Relaxed structures: R3m MoS2(0001) on P4/nmm SnO(001)

5 cells of MoS2(0001) on 3 of SnO(001), with [10-10] along [110]; the film is strained by +1.4% and −2.4% in the plane and +0.8% along its normal. The learned potential PET-MAD placed the film on the substrate, for up to three pairs of terminations. DFT then relaxed up to 6 Å on each side of the interface, with the rest of the substrate held and the rest of the film rigid, and the same atoms of each slab alone.

The interface (20 Mo, 30 O, 40 S and 30 Sn atoms), relaxed in r2SCAN+rVV10:
120
Lattice="3.7972 3.7972 0 -7.5945 3.7972 0 0 0 60.48" pbc="T T F"
Sn -3.802 1.901 6.83
Sn -0.005 1.901 6.83
Sn -3.802 5.698 6.83
O -0.006 0.003 7.992
O -1.905 1.902 7.993
O 1.893 1.902 7.993
O -3.803 3.801 7.992
O -0.006 3.801 7.992
O -1.905 5.699 7.993
Sn -5.7 3.8 9.145
Sn -1.903 3.8 9.145
Sn 1.894 3.8 9.145
Sn -3.797 1.899 11.736
Sn 0 1.899 11.736
Sn -3.797 5.696 11.736
O 0 0 12.888
O -1.899 1.899 12.888
O 1.899 1.899 12.888
O -3.797 3.797 12.888
O 0 3.797 12.888
O -1.899 5.696 12.888
Sn -5.696 3.797 14.039
Sn -1.899 3.797 14.039
Sn 1.899 3.797 14.039
Sn -3.797 1.899 16.507
Sn 0 1.899 16.507
Sn -3.797 5.696 16.507
O 0 0 17.658
O -1.899 1.899 17.658
O 1.899 1.899 17.658
O -3.797 3.797 17.658
O 0 3.797 17.658
O -1.899 5.696 17.658
Sn -5.696 3.797 18.81
Sn -1.899 3.797 18.81
Sn 1.899 3.797 18.81
Sn -3.797 1.899 21.277
Sn 0 1.899 21.277
Sn -3.797 5.696 21.277
O 0 0 22.429
O -1.899 1.899 22.429
O 1.899 1.899 22.429
O -3.797 3.797 22.429
O 0 3.797 22.429
O -1.899 5.696 22.429
Sn -5.696 3.797 23.581
Sn -1.899 3.797 23.581
Sn 1.899 3.797 23.581
Sn 0.016 1.913 26.106
Sn -3.803 5.689 26.107
Sn -0.005 5.69 26.107
O -1.887 1.91 27.236
O -7.583 3.807 27.236
O 1.909 1.909 27.276
O -3.816 3.779 27.258
O 0.013 3.808 27.275
O -1.916 5.675 27.256
Sn -5.705 3.789 28.414
Sn -1.904 3.788 28.414
Sn 1.918 3.816 28.415
S -2.119 2.077 31.954
S 0.916 2.834 31.953
S -4.388 4.362 31.959
S -1.355 5.125 31.959
S -3.638 7.394 31.954
Mo -3.878 2.597 33.519
Mo -0.844 3.354 33.514
Mo 2.193 4.112 33.513
Mo -6.159 4.872 33.514
Mo -3.119 5.635 33.519
S -2.115 2.078 35.074
S 0.919 2.838 35.072
S -4.396 4.36 35.076
S -1.355 5.117 35.076
S -3.638 7.398 35.074
S -0.385 1.531 38.175
S -5.702 3.05 38.175
S -2.664 3.809 38.175
S 0.374 4.568 38.175
S -4.942 6.087 38.175
Mo -2.149 2.046 39.734
Mo 0.889 2.805 39.734
Mo -4.427 4.324 39.734
Mo -1.389 5.083 39.734
Mo -3.667 7.362 39.734
S -0.383 1.532 41.292
S -5.699 3.051 41.292
S -2.662 3.81 41.292
S 0.376 4.57 41.292
S -4.94 6.088 41.292
S -3.929 2.543 44.424
S -0.892 3.303 44.424
S 2.146 4.062 44.424
S -6.208 4.822 44.424
S -3.17 5.581 44.424
Mo -0.377 1.539 45.983
Mo -5.693 3.058 45.983
Mo -2.655 3.818 45.983
Mo 0.383 4.577 45.983
Mo -4.933 6.096 45.983
S -3.928 2.544 47.541
S -0.89 3.304 47.541
S 2.148 4.063 47.541
S -6.206 4.823 47.541
S -3.168 5.582 47.541
S -2.196 2.003 50.575
S 0.842 2.762 50.575
S -4.474 4.281 50.575
S -1.436 5.041 50.575
S -3.714 7.319 50.575
Mo -3.959 2.517 52.132
Mo -0.921 3.276 52.132
Mo 2.116 4.035 52.132
Mo -6.237 4.795 52.132
Mo -3.2 5.554 52.132
S -2.194 2.003 53.691
S 0.844 2.763 53.691
S -4.472 4.282 53.691
S -1.434 5.041 53.691
S -3.713 7.319 53.691

The strained slab of R3m MoS2(0001) alone (20 Mo and 40 S atoms), relaxed in r2SCAN+rVV10:
60
Lattice="3.7972 3.7972 0 -7.5945 3.7972 0 0 0 35.84" pbc="T T F"
S -2.121 2.076 7.086
S 0.917 2.836 7.086
S -4.4 4.355 7.086
S -1.362 5.115 7.086
S -3.641 7.393 7.086
Mo -3.887 2.59 8.644
Mo -0.849 3.349 8.644
Mo 2.189 4.109 8.644
Mo -6.165 4.868 8.644
Mo -3.127 5.628 8.644
S -2.123 2.076 10.201
S 0.914 2.836 10.201
S -4.401 4.354 10.201
S -1.364 5.114 10.202
S -3.642 7.392 10.201
S -0.382 1.54 13.238
S -5.698 3.059 13.238
S -2.66 3.819 13.238
S 0.378 4.578 13.238
S -4.938 6.097 13.238
Mo -2.145 2.055 14.797
Mo 0.893 2.815 14.797
Mo -4.423 4.334 14.797
Mo -1.385 5.093 14.797
Mo -3.664 7.371 14.797
S -0.38 1.541 16.356
S -5.696 3.06 16.356
S -2.658 3.82 16.356
S 0.38 4.579 16.356
S -4.936 6.098 16.356
S -3.926 2.553 19.487
S -0.888 3.312 19.487
S 2.15 4.072 19.487
S -6.204 4.831 19.487
S -3.166 5.591 19.487
Mo -0.373 1.549 21.046
Mo -5.689 3.068 21.046
Mo -2.651 3.827 21.046
Mo 0.387 4.587 21.046
Mo -4.929 6.106 21.046
S -3.924 2.554 22.605
S -0.886 3.313 22.605
S 2.152 4.073 22.605
S -6.202 4.832 22.605
S -3.164 5.592 22.605
S -2.192 2.013 25.638
S 0.846 2.772 25.638
S -4.47 4.291 25.638
S -1.432 5.05 25.638
S -3.711 7.329 25.638
Mo -3.955 2.526 27.196
Mo -0.917 3.286 27.196
Mo 2.12 4.045 27.196
Mo -6.234 4.804 27.196
Mo -3.196 5.564 27.196
S -2.19 2.013 28.754
S 0.848 2.772 28.754
S -4.468 4.291 28.754
S -1.43 5.051 28.754
S -3.709 7.329 28.754
